Relaxed surfaces of HfCo2Si2 (I4/mmm)

Miller indices refer to the conventional cell with roughly a = 3.7 Å, c = 9.4 Å. A slab's termination, or an adsorbate's site, needn't be the most stable one. Unless it was free, the lattice is the bulk crystal's, which may come from another functional.

A (001) slab (12 Co, 6 Hf and 12 Si atoms), relaxed in r2SCAN:
30
Lattice="3.7004 0 0 0 7.4008 0 0 0 29.3165" pbc="T T F"
Hf 0 7.393 8.008
Si 1.85 5.453 8.539
Si 1.85 1.932 8.552
Co 0 1.833 9.867
Co 1.85 3.697 9.91
Co 0 5.553 9.866
Co 1.85 7.39 9.904
Si 0 3.694 11.097
Si 0 7.393 11.114
Hf 1.85 1.824 12.24
Hf 1.85 5.565 12.257
Si 0 0.004 13.44
Si 0 3.695 13.431
Co 1.85 0.002 14.664
Co 0 1.852 14.661
Co 1.85 3.699 14.656
Co 0 5.548 14.653
Si 1.85 1.856 15.886
Si 1.85 5.547 15.877
Hf 0 3.726 17.077
Hf 0 7.387 17.06
Si 1.85 1.857 18.219
Si 1.85 5.559 18.203
Co 0 1.854 19.407
Co 1.85 3.717 19.45
Co 0 5.561 19.413
Co 1.85 7.398 19.451
Si 0 0.098 20.777
Si 0 3.619 20.764
Hf 1.85 5.558 21.308

A (001) slab (6 Co, 3 Hf and 6 Si atoms), relaxed in r2SCAN with the first 5 atoms held:
15
Lattice="3.7004 0 0 0 3.7004 0 0 0 28.1539" pbc="T T F"
Hf 1.85 1.85 12.272
Si 0 0 13.435
Co 1.85 0 14.658
Co 0 1.85 14.658
Si 1.85 1.85 15.882
Hf 0 0 7.918
Si 1.85 1.85 8.474
Co 1.85 0 9.856
Co 0 1.85 9.856
Si 0 0 11.132
Hf 0 0 16.994
Si 1.85 1.85 18.22
Co 1.85 0 19.395
Co 0 1.85 19.395
Si 0 0 20.559

A (103) slab (12 Co, 6 Hf and 12 Si atoms), relaxed in r2SCAN:
30
Lattice="3.7004 0 0 -1.8502 7.32 0 0 0 28.2683" pbc="T T F"
Co 1.85 1.557 7.743
Si 0 6.613 7.7
Si 0 2.517 8.237
Hf 1.85 4.678 8.35
Co 0 0.141 8.677
Co 0 6.081 9.945
Si 0 3.852 10.214
Hf 1.85 1.693 10.424
Si 1.85 6.878 10.823
Co 1.85 4.656 11.128
Co 0 3.264 12.342
Si 0 1.069 12.596
Hf 0 6.22 12.903
Si 1.85 4.053 13.264
Co 1.85 1.855 13.534
Co 0 0.464 14.735
Si 1.85 5.586 15.004
Hf 0 3.418 15.365
Si 1.85 1.25 15.672
Co 0 6.374 15.926
Co 1.85 4.982 17.141
Si 1.85 2.761 17.446
Hf 0 0.625 17.845
Si 0 5.787 18.054
Co 0 3.557 18.323
Co 1.85 2.178 19.591
Hf 1.85 4.961 19.918
Si 0 7.121 20.031
Co 0 0.762 20.525
Si 0 3.025 20.568

A (104) slab (22 Co, 11 Hf and 22 Si atoms), relaxed in r2SCAN with the first 20 atoms held:
55
Lattice="3.7004 0 0 0 17.612 0 0 0 26.0804" pbc="T T F"
Co 0 8.02 11.536
Hf 1.85 12.423 11.536
Si 0 14.608 11.511
Co 0 16.826 11.536
Si 0 10.238 11.562
Hf 0 2.062 12.539
Si 1.85 4.247 12.513
Co 1.85 6.465 12.539
Co 1.85 15.271 12.539
Si 1.85 17.489 12.564
Co 0 4.91 13.542
Hf 1.85 9.313 13.542
Si 0 11.498 13.516
Co 0 13.716 13.542
Si 0 7.128 13.567
Si 1.85 1.137 14.519
Co 1.85 3.355 14.544
Co 1.85 12.161 14.544
Hf 0 16.564 14.544
Si 1.85 14.379 14.57
Si 0 3.252 7.36
Co 0 5.443 7.793
Hf 1.85 1.374 7.91
Si 1.85 6.332 8.373
Si 1.85 10.424 8.415
Co 1.85 3.887 8.501
Co 1.85 12.651 8.747
Hf 0 8.421 8.794
Si 0 13.487 9.424
Si 0 17.602 9.403
Co 0 2.293 9.532
Co 0 11.124 9.521
Hf 1.85 15.578 9.748
Co 1.85 0.752 10.523
Hf 0 5.157 10.468
Si 1.85 7.348 10.525
Si 1.85 3.003 10.552
Co 1.85 9.593 10.574
Co 0 1.78 15.503
Si 0 8.409 15.543
Si 0 4.02 15.556
Hf 1.85 6.17 15.592
Co 0 10.651 15.577
Hf 0 13.344 16.311
Co 1.85 9.072 16.529
Co 1.85 0.238 16.559
Si 1.85 11.321 16.699
Si 1.85 15.46 16.684
Hf 1.85 2.935 17.276
Co 0 16.327 17.312
Co 0 7.368 17.488
Si 0 0.934 17.647
Si 0 5.051 17.689
Co 1.85 5.861 18.413
Si 1.85 8.05 18.449

A (105) slab (28 Co, 14 Hf and 28 Si atoms), relaxed in r2SCAN:
70
Lattice="3.7004 0 0 0 20.8187 0 0 0 26.8751" pbc="T T F"
Si 1.85 2.221 7.527
Si 0 12.673 7.804
Hf 0 0.304 7.914
Co 0 14.856 8.064
Co 1.85 4.355 8.191
Co 0 2.74 8.728
Co 1.85 13.247 8.825
Si 0 5.19 8.857
Si 1.85 15.543 8.9
Si 0 9.242 9.282
Si 1.85 19.61 9.278
Hf 1.85 7.189 9.474
Hf 0 17.575 9.467
Co 1.85 1.064 9.612
Co 0 11.474 9.624
Co 1.85 9.814 10.424
Co 0 20.261 10.472
Si 0 1.683 10.687
Si 1.85 12.035 10.665
Hf 1.85 3.824 10.813
Hf 0 14.262 10.858
Si 0 5.982 11.113
Si 1.85 16.392 11.105
Co 1.85 18.639 11.33
Co 0 8.22 11.352
Co 1.85 6.561 12.184
Co 0 16.974 12.182
Si 1.85 8.778 12.389
Si 0 19.184 12.43
Hf 1.85 0.534 12.546
Hf 0 10.942 12.604
Si 0 2.738 12.747
Si 1.85 13.132 12.73
Co 0 4.931 13.047
Co 1.85 15.336 13.039
Co 1.85 3.276 13.828
Co 0 13.69 13.836
Si 1.85 5.47 14.128
Si 0 15.894 14.145
Hf 0 7.674 14.329
Hf 1.85 18.085 14.271
Si 1.85 9.842 14.445
Si 0 20.248 14.486
Co 0 1.646 14.691
Co 1.85 12.053 14.694
Co 0 10.387 15.545
Co 1.85 20.806 15.523
Si 1.85 2.226 15.762
Si 0 12.634 15.77
Hf 1.85 14.764 16.018
Hf 0 4.384 16.062
Si 1.85 6.525 16.188
Si 0 16.992 16.21
Co 1.85 8.765 16.403
Co 0 19.212 16.451
Co 0 7.143 17.263
Co 1.85 17.553 17.251
Hf 0 1.019 17.402
Hf 1.85 11.452 17.408
Si 0 9.416 17.597
Si 1.85 19.785 17.593
Si 1.85 3.018 18.019
Si 0 13.484 17.975
Co 0 15.779 18.05
Co 1.85 5.468 18.147
Co 0 3.852 18.684
Co 1.85 14.171 18.812
Hf 1.85 7.904 18.961
Si 1.85 16.354 19.071
Si 0 5.987 19.348

A (116) slab (16 Co, 8 Hf and 16 Si atoms), relaxed in r2SCAN:
40
Lattice="5.2332 0 0 0 9.1865 0 0 0 25.2463" pbc="T T F"
Si 0 3.3 7.582
Co 1.307 5.037 8.028
Co 3.926 5.037 8.028
Si 0 6.844 7.988
Hf 0 0.42 8.255
Si 2.617 0.764 8.709
Co 1.339 2.565 9.194
Co 3.894 2.565 9.194
Hf 2.617 7.231 9.296
Si 2.617 4.349 9.607
Si 0 7.771 10.227
Hf 0 4.959 10.499
Co 1.332 0.364 10.592
Co 3.901 0.364 10.592
Si 0 2.123 10.908
Si 2.617 5.562 11.585
Co 1.308 7.316 11.941
Co 3.926 7.316 11.941
Hf 2.617 2.706 11.954
Si 2.617 9.057 12.36
Si 0 3.338 12.887
Hf 0 0.503 13.293
Co 1.309 5.079 13.305
Co 3.924 5.079 13.305
Si 0 6.833 13.661
Si 2.617 1.086 14.338
Co 1.284 2.845 14.655
Co 3.949 2.845 14.655
Hf 2.617 7.436 14.747
Si 2.617 4.624 15.019
Si 0 8.046 15.639
Hf 0 5.165 15.95
Co 1.277 0.644 16.052
Co 3.956 0.644 16.052
Si 0 2.444 16.538
Hf 2.617 2.789 16.991
Co 1.309 7.358 17.218
Co 3.924 7.358 17.218
Si 2.617 5.552 17.258
Si 2.617 9.095 17.664
